Relaxed point defects in MgS (P63/mmc)

Each is one defect in a periodic cell, named by the atoms that it adds and removes. Nearby atoms may have rearranged, and its site needn't be the most stable one. Unless it was free, the lattice is the bulk crystal's, which may come from another functional.

N in place of one S atom (Mg24NS23, charge +1), loosely relaxed in r2SCAN:
48
Lattice="7.2914 0 -6.1472 -3.6457 6.3145 -6.1472 3.6457 6.3145 6.1472" pbc="T T T"
Mg 5.414 9.316 -9.214
Mg 3.647 6.054 -9.105
S 1.896 7.388 -7.769
S 5.403 7.334 -7.731
S 3.683 4.127 -7.632
Mg 0.033 6.305 -6.163
Mg 7.173 6.337 -6.201
Mg 1.877 3.137 -6.138
Mg 3.577 6.32 -6.127
Mg 5.445 9.446 -6.136
Mg 5.78 3.276 -6.047
S 3.8 2.119 -4.588
N 7.603 3.193 -4.615
S 1.792 5.235 -4.636
S -1.867 5.295 -4.634
S 5.341 5.38 -4.607
S -0.005 8.396 -4.629
S 3.631 8.449 -4.596
S 7.308 8.392 -4.61
S 5.517 11.605 -4.595
Mg 5.752 3.286 -3.154
Mg 3.684 0.03 -3.065
Mg 1.906 3.157 -3.076
Mg 0.009 6.31 -3.107
Mg 3.581 6.311 -3.086
Mg 1.83 9.452 -3.089
Mg 5.471 9.461 -3.055
Mg 7.192 6.341 -3.025
Mg 9.131 9.428 -3.043
S 0.007 4.216 -1.66
S -0.024 10.437 -1.608
S 1.831 1.025 -1.492
S 3.644 4.213 -1.508
S 1.811 7.324 -1.497
S 9.207 7.348 -1.486
S 5.48 7.387 -1.531
S 3.643 10.521 -1.534
S 7.293 4.249 -1.424
Mg 3.749 6.32 -0.093
Mg 0.002 12.37 -0.096
Mg 1.802 3.043 -0.035
Mg 5.457 3.164 -0.023
Mg 7.326 6.37 0.024
Mg 1.839 9.429 -0.006
S 1.172 4.832 1.531
S 3.642 8.331 1.535
S 5.422 5.287 1.559
Mg 3.751 6.337 3.142

N in place of one S atom (Mg24NS23, charge +3, atomic moments summing to 1.3 μB), loosely relaxed in r2SCAN:
48
Lattice="7.2914 0 -6.1472 -3.6457 6.3145 -6.1472 3.6457 6.3145 6.1472" pbc="T T T"
Mg 3.577 6.156 -9.254
N 5.207 7.513 -8.795
S 1.847 7.409 -7.795
S 3.561 4.243 -7.742
S 5.413 7.369 -7.226
Mg 5.255 3.278 -6.3
Mg -0.052 6.318 -6.228
Mg 3.378 6.232 -6.09
Mg 5.438 9.705 -6.078
S 5.471 5.225 -4.665
S -1.892 5.285 -4.689
S -0.04 8.448 -4.721
S 3.627 8.434 -4.668
S 7.258 8.421 -4.654
S 5.466 11.713 -4.67
S 3.669 2.152 -4.642
S 1.731 5.255 -4.626
Mg -0.054 6.339 -3.194
Mg 1.759 3.172 -3.135
Mg 7.258 6.339 -3.087
Mg 3.6 6.365 -3.097
Mg 1.822 9.495 -3.133
Mg 5.414 9.45 -3.09
Mg 5.273 3.28 -3.024
S 7.302 4.166 -1.655
S 3.622 4.3 -1.589
S 1.729 7.369 -1.605
S 5.441 7.384 -1.578
S -0.015 10.47 -1.586
S 3.606 10.542 -1.598
S 1.759 1.104 -1.527
S -0.066 4.218 -1.526
S 9.116 7.402 -1.529
Mg 1.983 3.27 -0.17
Mg -0.016 12.46 -0.181
Mg 1.808 9.431 -0.063
Mg 5.491 3.198 -0.046
Mg 0.165 6.214 0.043
Mg 3.667 6.356 -0.043
Mg 7.249 6.382 -0.048
Mg 5.379 9.472 -0.045
S 1.824 5.215 1.513
S 5.476 5.291 1.491
S 3.61 8.42 1.49
Mg 1.949 3.277 3.04
Mg 7.251 6.347 3.034
Mg 3.652 6.354 3.004
Mg 1.803 9.455 3.001

N in place of one S atom (Mg24NS23, atomic moments summing to 0.6 μB), relaxed in r2SCAN:
48
Lattice="7.2914 0 -6.1472 -3.6457 6.3145 -6.1472 3.6457 6.3145 6.1472" pbc="T T T"
Mg 5.479 3.152 -9.188
Mg 3.649 6.165 -9.131
S 1.864 7.361 -7.721
S 5.433 7.362 -7.731
S 3.665 4.157 -7.646
Mg 0.02 6.331 -6.152
Mg 5.47 9.469 -6.181
Mg 1.846 3.149 -6.129
Mg 3.664 6.296 -6.127
Mg 5.705 3.071 -6.034
S 3.7 2.104 -4.591
N 7.302 2.555 -4.614
S -1.849 5.325 -4.611
S 1.837 5.268 -4.618
S 5.506 5.279 -4.616
S -0.032 8.415 -4.629
S 3.652 8.433 -4.617
S 7.303 8.44 -4.61
S 5.514 11.639 -4.608
Mg 5.695 3.08 -3.178
Mg 8.9 3.071 -3.187
Mg 3.644 0.021 -3.067
Mg 0.022 6.346 -3.085
Mg 3.67 6.28 -3.062
Mg 7.296 6.325 -3.068
Mg 1.811 9.464 -3.093
Mg 5.475 9.467 -3.064
Mg 1.871 3.171 -3.037
S -0.001 4.227 -1.566
S -0.013 10.475 -1.571
S 1.795 1.049 -1.497
S 3.646 4.201 -1.532
S 7.292 4.228 -1.509
S 1.826 7.367 -1.54
S 5.474 7.367 -1.531
S 9.158 7.363 -1.495
S 3.648 10.535 -1.538
Mg 0.012 12.49 -0.084
Mg 5.435 3.17 -0.037
Mg 0.009 6.326 -0.005
Mg 3.636 6.282 -0.009
Mg 7.289 6.352 0.01
Mg 1.83 9.47 -0.01
Mg 1.627 3.088 0.096
S 1.804 5.274 1.544
S 5.483 5.269 1.543
S 3.659 8.434 1.544
Mg 3.645 6.294 3.055

N in place of one S atom (Mg48NS47, charge -1), relaxed in r2SCAN:
96
Lattice="0 0 12.2945 10.9371 6.3145 0 0 12.629 0" pbc="T T T"
Mg 0.001 6.315 0.007
Mg 7.292 6.32 0.007
Mg 3.644 12.632 0.007
Mg 0.001 0.325 0.162
Mg 1.551 3.006 0.155
Mg 9.385 9.32 0.154
N 0 2.108 1.537
S 3.608 2.099 1.536
S 1.797 5.238 1.539
S 5.457 5.257 1.537
S 9.123 5.301 1.536
S -0.001 8.434 1.537
S 3.645 8.423 1.535
S 7.328 8.414 1.539
S 1.813 11.615 1.539
S 5.479 11.571 1.537
S 9.139 11.552 1.536
S 7.291 14.737 1.54
Mg 0 0.307 2.924
Mg 1.548 2.998 2.917
Mg 9.392 9.313 2.915
Mg 5.428 3.157 3.077
Mg 3.626 6.288 3.079
Mg 7.292 6.317 3.068
Mg 1.807 9.506 3.078
Mg 5.505 9.471 3.079
Mg 3.646 12.633 3.068
Mg 7.312 12.599 3.077
Mg 10.935 12.629 3.067
Mg 9.13 15.823 3.076
S 1.813 1.059 4.6
S 0 4.201 4.599
S 3.637 4.21 4.616
S 7.291 4.214 4.609
S 1.82 7.366 4.609
S 5.472 7.369 4.612
S 9.123 7.375 4.599
S 0.001 10.536 4.616
S 3.644 10.53 4.609
S 7.297 10.522 4.617
S 5.466 13.684 4.611
S 9.115 13.683 4.608
Mg 1.83 3.164 6.117
Mg 5.456 3.171 6.14
Mg 3.648 6.304 6.143
Mg 7.287 6.312 6.147
Mg 1.811 9.477 6.142
Mg 5.478 9.486 6.142
Mg 9.104 9.479 6.116
Mg -0.001 12.623 6.119
Mg 3.651 12.628 6.147
Mg 7.288 12.617 6.141
Mg 10.935 12.639 6.146
Mg 9.125 15.793 6.14
S 1.816 5.264 7.683
S 5.473 5.269 7.686
S 9.112 5.267 7.686
S -0.001 8.417 7.684
S 3.647 8.422 7.685
S 7.291 8.417 7.683
S 10.936 8.423 7.685
S 1.824 11.582 7.683
S 5.462 11.584 7.686
S 9.119 11.578 7.685
S 3.644 14.731 7.686
S 7.289 14.735 7.683
Mg 5.458 3.17 9.227
Mg 0 6.325 9.222
Mg 3.647 6.303 9.228
Mg 7.286 6.315 9.223
Mg 1.81 9.478 9.228
Mg 5.479 9.484 9.229
Mg 3.648 12.627 9.223
Mg 7.288 12.618 9.227
Mg 9.125 15.791 9.226
Mg 1.831 3.164 9.251
Mg 9.105 9.478 9.251
Mg -0.001 12.621 9.255
S 1.813 1.061 10.771
S -0.001 4.202 10.768
S 3.639 4.207 10.754
S 7.292 4.216 10.76
S 1.821 7.368 10.76
S 5.47 7.368 10.758
S 9.125 7.374 10.771
S 3.646 10.529 10.761
S 7.299 10.525 10.754
S 5.464 13.683 10.758
S 9.117 13.681 10.759
S 10.935 16.847 10.75
Mg 5.432 3.156 12.29
Mg 3.624 6.286 12.293
Mg 1.805 9.51 12.292
Mg 5.507 9.47 12.293
Mg 7.311 12.603 12.291
Mg 9.13 15.822 12.29
